Relaxed structures from a DFT study of atomic Cl adsorbed on fluorinated rutile SnO2(110), with 4.7 terminal F and 4.7 bridging F per nm²

They can include metastable forms and reference structures, such as a clean host or a free molecule. Learned potentials proposed many of the starting structures, and made any amorphous part.

A slab (ClF24O84Sn48, net moment 1 μB), relaxed in r2SCAN+rVV10 with the first 78 atoms held:
157
Lattice="11.7086 0 0 4.0184 10.9974 0 0 0 31" pbc="T T F"
F 2.622 1.834 5.001
F 5.241 3.667 5.001
F 7.865 5.499 5.001
F 10.487 7.33 5.001
F 13.108 9.16 5.001
F 4.019 10.996 5
F 7.162 0.92 5.77
F 9.783 2.751 5.77
F 12.404 4.586 5.769
F 3.317 6.419 5.77
F 5.939 8.251 5.77
F 8.559 10.085 5.769
Sn 11.705 0.003 6.897
Sn 2.618 1.837 6.897
Sn 5.239 3.67 6.898
Sn 7.86 5.502 6.898
Sn 10.481 7.336 6.897
Sn 13.102 9.168 6.897
O 9.626 0.186 7.003
O 4.697 1.655 7.011
O 12.247 2.019 7.004
O 7.318 3.487 7.01
O 3.159 3.853 7.006
O 9.939 5.321 7.011
O 5.781 5.686 7.006
O 12.559 7.154 7.012
O 8.402 7.519 7.005
O 3.473 8.987 7.01
O 11.023 9.352 7.005
O 6.094 10.82 7.011
Sn 5.851 0.004 7.1
Sn 8.472 1.837 7.101
Sn 11.093 3.67 7.098
Sn 13.714 5.503 7.1
Sn 4.627 7.336 7.1
Sn 7.248 9.169 7.099
O 7.161 0.921 8.353
O 9.782 2.755 8.352
O 12.402 4.587 8.352
O 3.316 6.42 8.352
O 5.937 8.254 8.352
O 8.558 10.087 8.352
O 11.704 0.006 8.982
O 2.617 1.838 8.983
O 5.239 3.671 8.984
O 7.86 5.503 8.984
O 10.481 7.336 8.983
O 13.102 9.17 8.983
Sn 1.308 0.92 10.277
Sn 3.929 2.753 10.277
Sn 6.55 4.586 10.278
Sn 9.171 6.419 10.278
Sn 11.792 8.252 10.277
Sn 14.413 10.085 10.277
O 9.217 0.771 10.363
Sn 7.162 0.921 10.416
O 5.106 1.071 10.364
O 11.839 2.604 10.364
Sn 9.783 2.753 10.415
O 7.727 2.903 10.363
O 2.751 4.437 10.364
Sn 12.404 4.586 10.414
O 10.348 4.736 10.364
O 5.373 6.27 10.362
Sn 3.317 6.42 10.415
O 12.969 6.569 10.362
O 7.994 8.103 10.363
Sn 5.938 8.252 10.415
O 3.882 8.402 10.363
O 10.614 9.936 10.362
Sn 8.559 10.085 10.415
O 6.503 10.235 10.362
O 11.706 0.004 11.594
O 2.618 1.837 11.595
O 5.239 3.671 11.595
O 7.86 5.504 11.595
O 10.482 7.336 11.595
O 13.102 9.169 11.594
O 7.162 0.922 12.454
O 9.781 2.754 12.454
O 12.402 4.589 12.452
O 3.316 6.422 12.453
O 5.937 8.254 12.453
O 8.558 10.086 12.453
Sn 11.705 0.005 13.63
Sn 2.619 1.84 13.634
Sn 5.237 3.67 13.636
Sn 7.86 5.504 13.632
Sn 10.481 7.337 13.632
Sn 13.102 9.17 13.632
O 9.649 0.154 13.682
O 4.674 1.688 13.683
O 12.271 1.988 13.682
O 7.294 3.521 13.69
O 3.183 3.822 13.678
O 9.916 5.354 13.686
O 5.804 5.652 13.686
O 12.537 7.187 13.685
O 8.425 7.486 13.683
O 3.45 9.02 13.685
O 11.046 9.319 13.683
O 6.071 10.854 13.69
Sn 5.851 0.005 13.771
Sn 8.472 1.838 13.773
Sn 11.093 3.67 13.769
Sn 13.714 5.504 13.768
Sn 4.627 7.337 13.771
Sn 7.248 9.17 13.771
O 7.162 0.92 15.066
O 9.786 2.754 15.067
O 12.406 4.584 15.063
O 3.317 6.416 15.064
O 5.941 8.246 15.063
O 8.561 10.085 15.064
O 11.697 0.014 15.69
O 2.619 1.852 15.696
O 5.229 3.672 15.701
O 7.861 5.505 15.696
O 10.479 7.338 15.695
O 13.099 9.172 15.694
Sn 1.307 0.919 16.936
Sn 6.548 4.587 16.945
Sn 9.17 6.421 16.95
Sn 11.789 8.255 16.946
Sn 14.412 10.087 16.947
O 9.24 0.74 17.046
O 5.082 1.106 17.043
Sn 3.925 2.756 16.972
O 7.706 2.938 17.037
O 10.329 4.772 17.049
O 5.391 6.238 17.049
O 12.94 6.601 17.032
O 8.017 8.07 17.044
O 3.861 8.441 17.021
O 10.636 9.905 17.044
O 6.479 10.264 17.024
O 11.865 2.578 17.052
O 2.772 4.41 17.061
Sn 12.404 4.589 17.146
Sn 3.314 6.428 17.147
Sn 5.937 8.253 17.149
Sn 7.16 0.924 17.152
Sn 9.783 2.754 17.152
Sn 8.556 10.088 17.15
F 11.707 0.005 18.27
F 2.618 1.795 18.267
F 5.256 3.67 18.282
F 7.861 5.502 18.276
F 10.483 7.337 18.278
F 13.103 9.167 18.275
F 7.162 0.927 19.049
F 9.786 2.764 19.05
F 3.281 6.501 19.042
F 5.931 8.262 19.046
F 8.551 10.089 19.047
F 12.408 4.616 19.059
Cl 2.737 3.806 20.595

A slab (ClF24O84Sn48, net moment 1 μB), relaxed in r2SCAN+rVV10 with the first 78 atoms held:
157
Lattice="11.7086 0 0 4.0184 10.9974 0 0 0 31" pbc="T T F"
F 2.622 1.834 5.001
F 5.241 3.667 5.001
F 7.865 5.499 5.001
F 10.487 7.33 5.001
F 13.108 9.16 5.001
F 4.019 10.996 5
F 7.162 0.92 5.77
F 9.783 2.751 5.77
F 12.404 4.586 5.769
F 3.317 6.419 5.77
F 5.939 8.251 5.77
F 8.559 10.085 5.769
Sn 11.705 0.003 6.897
Sn 2.618 1.837 6.897
Sn 5.239 3.67 6.898
Sn 7.86 5.502 6.898
Sn 10.481 7.336 6.897
Sn 13.102 9.168 6.897
O 9.626 0.186 7.003
O 4.697 1.655 7.011
O 12.247 2.019 7.004
O 7.318 3.487 7.01
O 3.159 3.853 7.006
O 9.939 5.321 7.011
O 5.781 5.686 7.006
O 12.559 7.154 7.012
O 8.402 7.519 7.005
O 3.473 8.987 7.01
O 11.023 9.352 7.005
O 6.094 10.82 7.011
Sn 5.851 0.004 7.1
Sn 8.472 1.837 7.101
Sn 11.093 3.67 7.098
Sn 13.714 5.503 7.1
Sn 4.627 7.336 7.1
Sn 7.248 9.169 7.099
O 7.161 0.921 8.353
O 9.782 2.755 8.352
O 12.402 4.587 8.352
O 3.316 6.42 8.352
O 5.937 8.254 8.352
O 8.558 10.087 8.352
O 11.704 0.006 8.982
O 2.617 1.838 8.983
O 5.239 3.671 8.984
O 7.86 5.503 8.984
O 10.481 7.336 8.983
O 13.102 9.17 8.983
Sn 1.308 0.92 10.277
Sn 3.929 2.753 10.277
Sn 6.55 4.586 10.278
Sn 9.171 6.419 10.278
Sn 11.792 8.252 10.277
Sn 14.413 10.085 10.277
O 9.217 0.771 10.363
Sn 7.162 0.921 10.416
O 5.106 1.071 10.364
O 11.839 2.604 10.364
Sn 9.783 2.753 10.415
O 7.727 2.903 10.363
O 2.751 4.437 10.364
Sn 12.404 4.586 10.414
O 10.348 4.736 10.364
O 5.373 6.27 10.362
Sn 3.317 6.42 10.415
O 12.969 6.569 10.362
O 7.994 8.103 10.363
Sn 5.938 8.252 10.415
O 3.882 8.402 10.363
O 10.614 9.936 10.362
Sn 8.559 10.085 10.415
O 6.503 10.235 10.362
O 11.706 0.004 11.594
O 2.618 1.837 11.595
O 5.239 3.671 11.595
O 7.86 5.504 11.595
O 10.482 7.336 11.595
O 13.102 9.169 11.594
O 7.161 0.923 12.453
O 9.783 2.755 12.454
O 12.403 4.587 12.453
O 3.317 6.42 12.453
O 5.937 8.254 12.453
O 8.557 10.087 12.453
Sn 11.705 0.005 13.63
Sn 2.618 1.838 13.632
Sn 5.239 3.671 13.632
Sn 7.86 5.504 13.632
Sn 10.482 7.337 13.636
Sn 13.1 9.169 13.634
O 9.649 0.154 13.682
O 4.674 1.688 13.685
O 12.27 1.988 13.682
O 7.295 3.521 13.686
O 3.183 3.82 13.684
O 9.916 5.355 13.689
O 5.804 5.653 13.683
O 12.537 7.186 13.683
O 8.426 7.486 13.686
O 3.449 9.02 13.689
O 11.045 9.319 13.678
O 6.071 10.853 13.685
Sn 5.851 0.005 13.769
Sn 8.473 1.837 13.77
Sn 11.093 3.671 13.772
Sn 13.714 5.503 13.77
Sn 4.627 7.336 13.771
Sn 7.248 9.169 13.77
O 7.163 0.918 15.063
O 9.782 2.751 15.067
O 12.405 4.586 15.066
O 3.317 6.417 15.064
O 5.943 8.247 15.063
O 8.562 10.084 15.064
O 11.7 0.015 15.69
O 2.617 1.841 15.694
O 5.239 3.673 15.695
O 7.859 5.503 15.696
O 10.484 7.346 15.701
O 13.089 9.173 15.696
Sn 1.306 0.923 16.947
Sn 3.927 2.757 16.946
Sn 6.548 4.588 16.95
Sn 9.171 6.421 16.944
Sn 14.415 10.085 16.935
O 5.086 1.109 17.032
O 11.861 2.573 17.045
O 7.7 2.933 17.05
O 2.773 4.407 17.044
O 10.323 4.767 17.037
O 5.396 6.237 17.044
O 12.944 6.603 17.043
O 8.018 8.074 17.05
Sn 11.791 8.256 16.972
O 3.863 8.434 17.024
O 6.474 10.268 17.022
O 9.234 0.737 17.051
Sn 7.16 0.922 17.147
Sn 3.315 6.423 17.15
Sn 5.938 8.253 17.149
O 10.634 9.907 17.06
Sn 8.553 10.091 17.148
Sn 9.783 2.753 17.152
Sn 12.402 4.589 17.152
F 11.704 0.003 18.27
F 2.62 1.836 18.275
F 5.238 3.67 18.278
F 7.861 5.503 18.276
F 10.476 7.319 18.282
F 13.142 9.156 18.267
F 9.773 2.752 19.05
F 12.398 4.588 19.049
F 3.316 6.428 19.047
F 5.93 8.262 19.046
F 8.498 10.148 19.043
F 7.133 0.92 19.059
Cl 11.21 9.723 20.59

A slab (ClF24O84Sn48, net moment 1 μB), relaxed in r2SCAN+rVV10 with the first 78 atoms held:
157
Lattice="11.7086 0 0 4.0184 10.9974 0 0 0 31" pbc="T T F"
F 2.622 1.834 5.001
F 5.241 3.667 5.001
F 7.865 5.499 5.001
F 10.487 7.33 5.001
F 13.108 9.16 5.001
F 4.019 10.996 5
F 7.162 0.92 5.77
F 9.783 2.751 5.77
F 12.404 4.586 5.769
F 3.317 6.419 5.77
F 5.939 8.251 5.77
F 8.559 10.085 5.769
Sn 11.705 0.003 6.897
Sn 2.618 1.837 6.897
Sn 5.239 3.67 6.898
Sn 7.86 5.502 6.898
Sn 10.481 7.336 6.897
Sn 13.102 9.168 6.897
O 9.626 0.186 7.003
O 4.697 1.655 7.011
O 12.247 2.019 7.004
O 7.318 3.487 7.01
O 3.159 3.853 7.006
O 9.939 5.321 7.011
O 5.781 5.686 7.006
O 12.559 7.154 7.012
O 8.402 7.519 7.005
O 3.473 8.987 7.01
O 11.023 9.352 7.005
O 6.094 10.82 7.011
Sn 5.851 0.004 7.1
Sn 8.472 1.837 7.101
Sn 11.093 3.67 7.098
Sn 13.714 5.503 7.1
Sn 4.627 7.336 7.1
Sn 7.248 9.169 7.099
O 7.161 0.921 8.353
O 9.782 2.755 8.352
O 12.402 4.587 8.352
O 3.316 6.42 8.352
O 5.937 8.254 8.352
O 8.558 10.087 8.352
O 11.704 0.006 8.982
O 2.617 1.838 8.983
O 5.239 3.671 8.984
O 7.86 5.503 8.984
O 10.481 7.336 8.983
O 13.102 9.17 8.983
Sn 1.308 0.92 10.277
Sn 3.929 2.753 10.277
Sn 6.55 4.586 10.278
Sn 9.171 6.419 10.278
Sn 11.792 8.252 10.277
Sn 14.413 10.085 10.277
O 9.217 0.771 10.363
Sn 7.162 0.921 10.416
O 5.106 1.071 10.364
O 11.839 2.604 10.364
Sn 9.783 2.753 10.415
O 7.727 2.903 10.363
O 2.751 4.437 10.364
Sn 12.404 4.586 10.414
O 10.348 4.736 10.364
O 5.373 6.27 10.362
Sn 3.317 6.42 10.415
O 12.969 6.569 10.362
O 7.994 8.103 10.363
Sn 5.938 8.252 10.415
O 3.882 8.402 10.363
O 10.614 9.936 10.362
Sn 8.559 10.085 10.415
O 6.503 10.235 10.362
O 11.706 0.004 11.594
O 2.618 1.837 11.595
O 5.239 3.671 11.595
O 7.86 5.504 11.595
O 10.482 7.336 11.595
O 13.102 9.169 11.594
O 7.163 0.92 12.454
O 9.784 2.752 12.453
O 12.405 4.584 12.453
O 3.319 6.418 12.452
O 5.94 8.251 12.454
O 8.559 10.084 12.454
Sn 11.706 0.003 13.63
Sn 2.619 1.836 13.632
Sn 5.24 3.67 13.632
Sn 7.861 5.502 13.633
Sn 10.483 7.336 13.635
Sn 13.102 9.167 13.634
O 9.65 0.152 13.689
O 4.675 1.688 13.683
O 12.271 1.986 13.686
O 7.295 3.521 13.682
O 3.184 3.819 13.686
O 9.917 5.354 13.685
O 5.805 5.652 13.687
O 12.538 7.184 13.678
O 8.427 7.485 13.69
O 3.45 9.019 13.682
O 11.046 9.318 13.684
O 6.072 10.852 13.682
Sn 5.851 0.004 13.771
Sn 8.473 1.837 13.772
Sn 11.094 3.67 13.77
Sn 13.715 5.502 13.768
Sn 4.628 7.336 13.769
Sn 7.249 9.168 13.773
O 7.16 0.922 15.065
O 9.78 2.76 15.063
O 12.404 4.59 15.064
O 3.314 6.423 15.063
O 5.935 8.253 15.067
O 8.558 10.086 15.066
O 2.622 1.833 15.694
O 5.243 3.668 15.695
O 7.861 5.5 15.695
O 10.492 7.333 15.701
O 13.103 9.154 15.696
O 4.024 10.992 15.691
Sn 1.309 0.919 16.947
Sn 3.932 2.751 16.946
Sn 6.551 4.584 16.95
Sn 9.173 6.419 16.945
Sn 14.414 10.087 16.936
O 9.242 0.742 17.024
O 5.085 1.101 17.045
O 11.861 2.565 17.021
O 7.705 2.935 17.045
O 2.781 4.405 17.031
O 5.392 6.234 17.047
O 8.015 8.068 17.036
Sn 11.795 8.249 16.97
O 10.639 9.9 17.041
O 6.481 10.266 17.047
Sn 9.784 2.753 17.149
Sn 12.407 4.578 17.148
O 10.33 4.768 17.05
Sn 3.317 6.416 17.146
O 12.95 6.597 17.062
O 3.856 8.428 17.054
Sn 7.165 0.918 17.15
Sn 5.938 8.251 17.152
Sn 8.561 10.082 17.152
F 11.704 0.004 18.271
F 2.618 1.84 18.275
F 5.238 3.669 18.278
F 7.86 5.504 18.276
F 10.465 7.337 18.281
F 13.103 9.209 18.267
F 7.17 0.916 19.047
F 9.791 2.742 19.046
F 12.442 4.505 19.042
F 5.937 8.24 19.05
F 8.561 10.076 19.049
F 3.319 6.386 19.059
Cl 13 7.208 20.605

A slab (ClF24O84Sn48, net moment 1 μB), relaxed in r2SCAN+rVV10 with the first 78 atoms held:
157
Lattice="11.7086 0 0 4.0184 10.9974 0 0 0 31" pbc="T T F"
F 0.002 0.003 5
F 2.62 1.83 5
F 5.24 3.67 5
F 7.86 5.5 5
F 10.49 7.33 5
F 13.11 9.16 5
F 7.16 0.92 5.77
F 9.78 2.75 5.77
F 12.4 4.59 5.77
F 3.32 6.42 5.77
F 5.94 8.25 5.77
F 8.56 10.09 5.77
Sn 11.7 0 6.9
Sn 2.62 1.84 6.9
Sn 5.24 3.67 6.9
Sn 7.86 5.5 6.9
Sn 10.48 7.34 6.9
Sn 13.1 9.17 6.9
O 9.63 0.19 7
O 4.7 1.66 7.01
O 12.25 2.02 7
O 7.32 3.49 7.01
O 3.16 3.85 7.01
O 9.94 5.32 7.01
O 5.78 5.69 7.01
O 12.56 7.15 7.01
O 8.4 7.52 7
O 3.47 8.99 7.01
O 11.02 9.35 7
O 6.09 10.82 7.01
Sn 5.85 0 7.1
Sn 8.47 1.84 7.1
Sn 11.09 3.67 7.1
Sn 13.71 5.5 7.1
Sn 4.63 7.34 7.1
Sn 7.25 9.17 7.1
O 7.16 0.92 8.35
O 9.78 2.76 8.35
O 12.4 4.59 8.35
O 3.32 6.42 8.35
O 5.94 8.25 8.35
O 8.56 10.09 8.35
O 11.7 0.01 8.98
O 2.62 1.84 8.98
O 5.24 3.67 8.98
O 7.86 5.5 8.98
O 10.48 7.34 8.98
O 13.1 9.17 8.98
Sn 1.31 0.92 10.28
Sn 3.93 2.75 10.28
Sn 6.55 4.59 10.28
Sn 9.17 6.42 10.28
Sn 11.79 8.25 10.28
Sn 14.41 10.09 10.28
O 9.22 0.77 10.36
Sn 7.16 0.92 10.42
O 5.11 1.07 10.36
O 11.84 2.6 10.36
Sn 9.78 2.75 10.42
O 7.73 2.9 10.36
O 2.75 4.44 10.36
Sn 12.4 4.59 10.41
O 10.35 4.74 10.36
O 5.37 6.27 10.36
Sn 3.32 6.42 10.42
O 12.97 6.57 10.36
O 7.99 8.1 10.36
Sn 5.94 8.25 10.42
O 3.88 8.4 10.36
O 10.61 9.94 10.36
Sn 8.56 10.09 10.42
O 6.5 10.24 10.36
O 0.001 0 11.59
O 2.62 1.84 11.6
O 5.24 3.67 11.6
O 7.86 5.5 11.6
O 10.48 7.34 11.6
O 13.1 9.17 11.59
O 7.161 0.921 12.458
O 9.782 2.755 12.456
O 12.402 4.589 12.452
O 3.316 6.421 12.457
O 5.937 8.254 12.457
O 8.558 10.088 12.457
Sn 11.706 0.005 13.629
Sn 2.618 1.839 13.636
Sn 5.24 3.672 13.64
Sn 7.858 5.503 13.639
Sn 10.48 7.337 13.634
Sn 13.102 9.17 13.63
O 9.65 0.154 13.68
O 4.675 1.689 13.694
O 12.271 1.987 13.682
O 7.295 3.521 13.689
O 3.184 3.821 13.69
O 9.915 5.355 13.693
O 5.803 5.654 13.683
O 12.537 7.188 13.686
O 8.424 7.486 13.686
O 3.449 9.021 13.685
O 11.046 9.32 13.684
O 6.072 10.853 13.688
Sn 5.851 0.005 13.777
Sn 8.472 1.838 13.775
Sn 11.094 3.671 13.772
Sn 13.714 5.503 13.771
Sn 4.626 7.337 13.773
Sn 7.248 9.169 13.773
O 7.163 0.92 15.07
O 9.784 2.752 15.066
O 12.409 4.582 15.064
O 3.318 6.419 15.067
O 5.939 8.25 15.067
O 8.558 10.082 15.07
O 11.705 0.009 15.694
O 2.616 1.838 15.698
O 5.241 3.681 15.705
O 7.847 5.508 15.701
O 10.475 7.348 15.694
O 13.1 9.174 15.694
Sn 3.928 2.756 16.948
Sn 9.173 6.42 16.941
Sn 11.791 8.256 16.948
Sn 14.412 10.09 16.945
O 9.239 0.742 17.046
Sn 1.305 0.923 16.95
O 5.081 1.102 17.04
O 11.862 2.572 17.046
O 7.702 2.938 17.046
Sn 6.548 4.591 16.976
O 10.329 4.77 17.027
O 12.94 6.603 17.024
O 3.862 8.441 17.033
O 10.637 9.905 17.049
O 2.775 4.409 17.052
O 5.392 6.243 17.064
Sn 3.31 6.426 17.15
O 8.01 8.07 17.057
Sn 5.935 8.254 17.15
O 6.476 10.266 17.051
Sn 7.16 0.924 17.156
Sn 9.782 2.758 17.152
Sn 12.404 4.588 17.151
Sn 8.558 10.086 17.156
F 11.704 0.004 18.278
F 2.618 1.837 18.278
F 5.234 3.656 18.286
F 7.899 5.489 18.272
F 10.482 7.336 18.274
F 13.106 9.169 18.275
F 9.782 2.763 19.049
F 12.397 4.597 19.047
F 3.255 6.482 19.044
F 7.156 0.924 19.053
F 5.907 8.262 19.063
F 8.548 10.087 19.053
Cl 5.974 6.079 20.608
